Relaxed structures: BaHf on amorphous HfSiO4

The learned potential PET-MAD made the oxide and the electrode by melting and quenching. DFT then relaxed the atoms toward forces of 0.1 eV/Å.

A periodic stack of oxide and electrode (Ba14Hf33O76Si19), relaxed in r2SCAN:
142
Lattice="10.5 0 0 0 10.5 0 0 0 25.3046" pbc="T T T"
O 8.018 3.77 0.095
O 9.15 8.448 0.06
O 9.414 0.832 0.197
Hf 5.948 3.242 0.208
Si 1.865 6.916 0.387
O 6.191 1.176 0.452
O 5.547 6.412 0.594
O 5.833 9.055 0.738
O 3.836 0.202 0.893
O 4.01 4.272 0.96
O 1.867 8.379 1.091
Hf 1.933 10.48 1.05
Si 5.377 0.009 1.308
O 9.086 6.243 1.258
O 0.372 3.862 1.472
Si 5.631 7.674 1.609
Si 9.238 0.754 1.794
O 2.047 5.995 1.753
Hf 9.045 4.179 1.992
O 8.135 10.118 2.098
Hf 2.253 3.761 2.196
O 6.537 3.896 2.236
O 0.13 0.053 2.372
Hf 8.728 8.229 2.356
O 2.09 1.788 2.516
O 8.892 2.153 2.517
O 6.966 7.511 2.484
O 4.299 7.792 2.492
O 5.489 0.108 2.926
Hf 2.399 7.488 3.147
O 0.279 7.789 3.357
O 2.649 9.48 3.549
O 4.167 3.443 3.617
Si 5.674 4.147 3.607
O 1.541 4.24 3.946
O 9.114 5.016 3.855
Hf 1.408 0.58 4.027
O 5.513 5.715 4.035
O 8.664 8.751 4.326
Hf 4.517 9.898 4.5
O 3.137 6.636 4.774
Si 10.144 8.318 4.793
O 6.267 3.333 4.915
Ba 7.943 1.113 4.96
O 0.467 2.034 5.105
O 3.064 0.831 5.174
Si 4.73 6.589 5.198
Si 1.156 3.52 5.327
O 5.15 8.18 5.29
O 0.446 9.618 5.334
Si 9.398 5.425 5.392
Hf 4.369 2.467 5.533
O 5.487 0.72 5.655
O 10.046 6.951 5.694
O 0.062 4.473 6.081
O 2.492 3.283 6.22
O 8.13 5.36 6.377
O 5.05 5.881 6.635
O 4.979 3.124 7.291
Hf 6.585 4.45 7.321
Ba 1.165 0.564 7.609
Ba 3.04 4.579 8.459
Ba 9.844 6.628 8.479
Ba 5.761 7.694 8.714
Ba 5.709 1.219 8.939
Hf 8.762 2.746 9.217
Hf 8.814 10.322 10.152
Hf 7.162 4.901 10.526
Hf 0.33 1.751 10.955
Hf 10.036 4.438 11.387
Ba 2.565 9.105 11.535
Hf 8.37 7.517 11.683
Hf 8.022 2.126 12.111
Ba 3.657 2.963 12.317
Hf 6.765 9.842 12.8
Hf 9.732 10.165 12.825
Hf 5.937 6.863 13.063
Hf 8.194 5.045 13.402
Hf 10.333 2.672 13.794
Ba 1.239 6.138 14.368
Hf 8.284 8.046 14.504
Hf 8.307 0.839 14.923
Ba 5.655 3.739 15.68
Ba 1.487 0.069 15.911
Ba 5.457 9.414 16.703
Ba 9.396 3.126 17.65
Si 3.721 1.786 17.8
O 4.548 3.257 18.147
O 3.4 8.473 18.089
O 2.208 1.98 18.507
O 4.68 0.96 19.107
Si 3.266 7.478 19.291
O 1.83 6.64 19.401
O 7.349 2.929 19.593
O 4.511 6.456 19.603
Hf 5.354 2.823 19.925
O 10.103 2.022 20.213
Ba 10.489 9.109 20.245
Hf 1.607 2.12 20.412
O 1.671 4.161 20.564
O 2.081 0.153 20.715
Si 1.301 5.703 20.665
O 3.215 8.369 20.733
O 10.205 5.988 20.843
O 5.863 9.284 20.843
Hf 4.12 10.445 20.834
O 6.796 5.938 20.903
O 8.271 10.478 20.857
Si 5.21 5.987 21.006
Hf 8.302 2.017 21.08
O 3.693 2.209 21.115
O 4.762 4.422 21.229
O 8.314 8.02 21.543
Si 7.315 9.313 21.52
O 6.181 1.648 21.56
Hf 8.496 5.974 21.885
O 2.101 6.299 21.957
Si 3.126 7.535 22.208
O 8.262 3.854 22.349
O 4.617 6.869 22.256
O 1.657 2.112 22.617
O 4.187 0.119 22.818
Hf 3.637 3.495 22.823
O 0.142 10.046 22.958
O 8.325 1.464 23.221
O 2.541 8.573 23.225
O 7.179 9.716 23.154
Hf 2.073 0.034 23.446
Hf 6.025 1.048 23.444
O 8.671 6.299 23.813
Si 8.335 3.072 23.879
Si 1.076 2.816 24.035
O 10.031 3.187 24.002
O 5.029 4.717 24.035
O 4.523 2.3 24.084
O 2.135 4.046 24.054
Hf 9.067 10.087 24.051
O 3.164 6.532 24.804
O 0.546 6.646 24.822
O 1.534 1.568 24.991
Si 9.461 6.84 25.095
Si 4.348 5.541 25.258

A periodic stack of oxide and electrode (Ba14Hf33O76Si19), relaxed in r2SCAN:
142
Lattice="10.5 0 0 0 10.5 0 0 0 25.9428" pbc="T T T"
O 8.961 3.696 0.023
O 3.653 9.799 0.137
O 1.514 3.333 0.188
Si 8.607 8.679 0.343
O 5.494 7.729 0.525
O 8.088 10.232 0.496
O 1.323 0.443 0.675
O 4.053 1.727 0.876
Hf 7.3 4.147 0.916
Hf 10.362 4.6 1.005
O 2.509 7.776 1.347
O 6.964 2.064 1.456
Hf 1.925 2.007 1.637
Si 7.336 0.471 1.698
O 8.343 7.996 1.779
Hf 4.5 8.742 1.825
O 8.548 5.148 2.088
O 5.838 10.413 2.133
O 0.31 6.357 2.168
O 0.269 3.087 2.394
O 5.745 4.153 2.522
Si 1.494 7.377 2.572
Hf 5.118 2.214 2.651
O 0.796 8.838 2.924
O 8.329 0.427 3.015
O 3.221 2.689 3.078
Hf 8.919 6.87 3.266
O 4.666 7.4 3.342
O 3.293 9.697 3.266
O 1.264 0.915 3.446
Si 1.75 9.902 3.767
O 2.148 6.84 3.948
Hf 5.457 5.548 4.1
Hf 10.323 2.302 4.216
O 7.215 6.589 4.168
O 8.831 8.63 4.521
Si 8.546 10.235 4.476
O 5.168 1.908 4.612
O 8.515 2.947 4.669
O 3.64 4.81 4.875
O 10.042 5.894 4.878
Hf 3.637 8.095 5.136
O 9.787 0.52 5.165
O 1.141 3.377 5.22
Hf 3.259 2.747 5.299
O 1.889 9.375 5.28
O 6.362 4.333 5.442
O 7.197 10.246 5.386
Hf 1.702 5.497 5.576
O 5.28 6.891 5.762
Hf 6.854 8.178 5.826
Si 7.602 3.431 5.921
O 4.977 9.343 5.988
Hf 5.526 0.809 6.337
Si 9.396 5.821 6.409
O 3.351 1.147 6.454
O 2.663 6.983 6.533
O 8.466 7.089 6.738
O 8.625 4.42 6.784
O 7.124 2.237 6.916
Ba 0.084 9.053 6.985
O 0.309 5.74 7.23
Ba 4.779 5.041 7.555
Hf 3.507 1.84 8.431
Ba 0.032 2.939 8.354
Hf 6.376 2.026 9.142
Ba 1.84 6.49 9.467
Ba 4.959 9.087 9.554
Ba 7.768 5.731 10.336
Hf 4.125 3.443 10.894
Ba 9.157 9.94 10.965
Hf 2.328 0.957 11.225
Hf 8.208 2.616 11.713
Hf 0.982 3.659 11.851
Hf 5.515 1.118 12.023
Hf 3.208 5.481 12.844
Hf 0.28 6.439 12.769
Hf 5.875 3.898 13.223
Hf 0.177 1.606 13.589
Hf 3.207 2.401 13.558
Hf 9.05 4.284 13.724
Ba 6.873 7.489 13.971
Ba 2.828 9.076 13.983
Hf 1.249 4.336 14.65
Ba 7.221 1.335 15.216
Ba 10.366 7.214 16.608
Ba 4.792 4.737 17.086
Ba 1.04 1.76 17.367
O 0.33 4.592 18.634
O 8.821 6.482 18.768
O 8.266 3.844 18.867
O 2.807 3.505 19.1
Si 9.33 5.016 19.228
O 7.196 9.298 19.246
O 5.696 3.147 19.264
Ba 3.895 8.857 19.279
O 7.715 1.45 19.694
Si 1.532 4.278 19.75
O 5.268 0.488 19.752
Si 7.223 3.008 19.802
Hf 7.343 7.479 19.939
Si 6.824 0.143 20.095
Hf 4.106 2.18 20.227
O 1.952 5.705 20.402
O 0.821 3.226 20.781
O 9.555 5.046 20.814
O 5.635 7.373 21.137
O 1.802 8.273 21.131
O 7.369 3.524 21.338
O 8.553 7.31 21.518
Si 1.86 6.737 21.669
O 7.014 10.28 21.675
O 3.052 3.077 21.912
O 5.19 1.929 21.982
Si 9.396 6.055 22.065
Si 1.448 2.709 22.185
Hf 2.133 9.943 22.247
O 1.154 1.163 22.425
O 3.341 6.577 22.398
Si 4.988 6.652 22.436
O 4.081 9.714 22.355
O 5.561 5.066 22.453
O 0.462 6.406 22.489
Si 7.078 4.283 22.736
Hf 5.592 0.243 22.946
O 8.359 5.231 23.081
Hf 4.456 3.279 23.457
O 1.008 3.601 23.467
O 5.526 7.248 23.847
O 6.479 3.313 23.893
O 1.759 9.194 23.978
O 3.783 1.518 24.252
O 3.26 4.458 24.5
Si 1.677 4.296 24.787
O 5.795 0.292 24.964
O 7.737 7.904 25.14
Si 6.336 7.078 25.266
O 0.791 5.508 25.37
Si 4.339 0.686 25.568
O 6.567 5.524 25.663
O 10.165 8.632 25.925
Hf 1.55 9.161 25.899
